Relaxed surfaces of Cr (Pm-3n)

Miller indices refer to the conventional cell with roughly a = 4.5 Å. A slab's termination, or an adsorbate's site, needn't be the most stable one. Unless it was free, the lattice is the bulk crystal's, which may come from another functional.

A (320) slab (Cr72), relaxed in r2SCAN with the first 29 atoms held:
72
Lattice="4.5087 0 0 0 16.2563 0 0 0 25.5344" pbc="T T F"
Cr 0 2.501 10.891
Cr 0 6.565 10.891
Cr 1.127 10.629 10.891
Cr 3.382 10.629 10.891
Cr 0 14.693 10.891
Cr 2.254 8.128 11.204
Cr 2.254 5.627 11.517
Cr 2.254 3.126 11.829
Cr 1.127 0.625 12.142
Cr 3.382 0.625 12.142
Cr 0 4.689 12.142
Cr 0 8.753 12.142
Cr 0 12.817 12.142
Cr 2.254 14.381 12.455
Cr 2.254 11.88 12.767
Cr 2.254 9.379 13.08
Cr 0 2.814 13.392
Cr 1.127 6.878 13.392
Cr 3.382 6.878 13.392
Cr 0 10.942 13.392
Cr 0 15.006 13.392
Cr 2.254 4.377 13.705
Cr 2.254 1.876 14.018
Cr 2.254 15.631 14.33
Cr 0 0.938 14.643
Cr 0 5.002 14.643
Cr 0 9.066 14.643
Cr 1.127 13.13 14.643
Cr 3.382 13.13 14.643
Cr 0 0.299 7.274
Cr 0 4.477 7.416
Cr 2.254 5.187 7.598
Cr 2.254 3.057 7.654
Cr 2.254 0.588 8.113
Cr 0 2.278 8.357
Cr 0 6.429 8.355
Cr 0 10.402 8.515
Cr 1.05 14.446 8.477
Cr 3.459 14.446 8.477
Cr 2.254 11.866 8.756
Cr 2.254 9.337 8.953
Cr 2.254 6.893 9.331
Cr 0 12.465 9.547
Cr 0 0.359 9.647
Cr 0 8.556 9.63
Cr 1.126 4.38 9.694
Cr 3.382 4.38 9.694
Cr 2.254 1.888 9.904
Cr 2.254 15.61 10.281
Cr 2.254 13.091 10.549
Cr 2.254 10.694 14.983
Cr 2.254 8.145 15.252
Cr 2.254 5.646 15.636
Cr 0 15.281 15.848
Cr 1.148 3.131 15.855
Cr 3.36 3.131 15.855
Cr 0 7.166 16.033
Cr 0 11.269 16
Cr 2.254 0.614 16.216
Cr 2.254 14.312 16.602
Cr 2.254 11.89 16.794
Cr 1.082 9.367 17.013
Cr 3.427 9.367 17.013
Cr 0 13.434 17.067
Cr 0 1.336 17.159
Cr 0 5.126 17.171
Cr 2.254 6.929 17.286
Cr 2.254 4.266 17.746
Cr 2.254 1.906 18.009
Cr 0 3.373 18.265
Cr 0.944 15.638 18.252
Cr 3.565 15.638 18.252
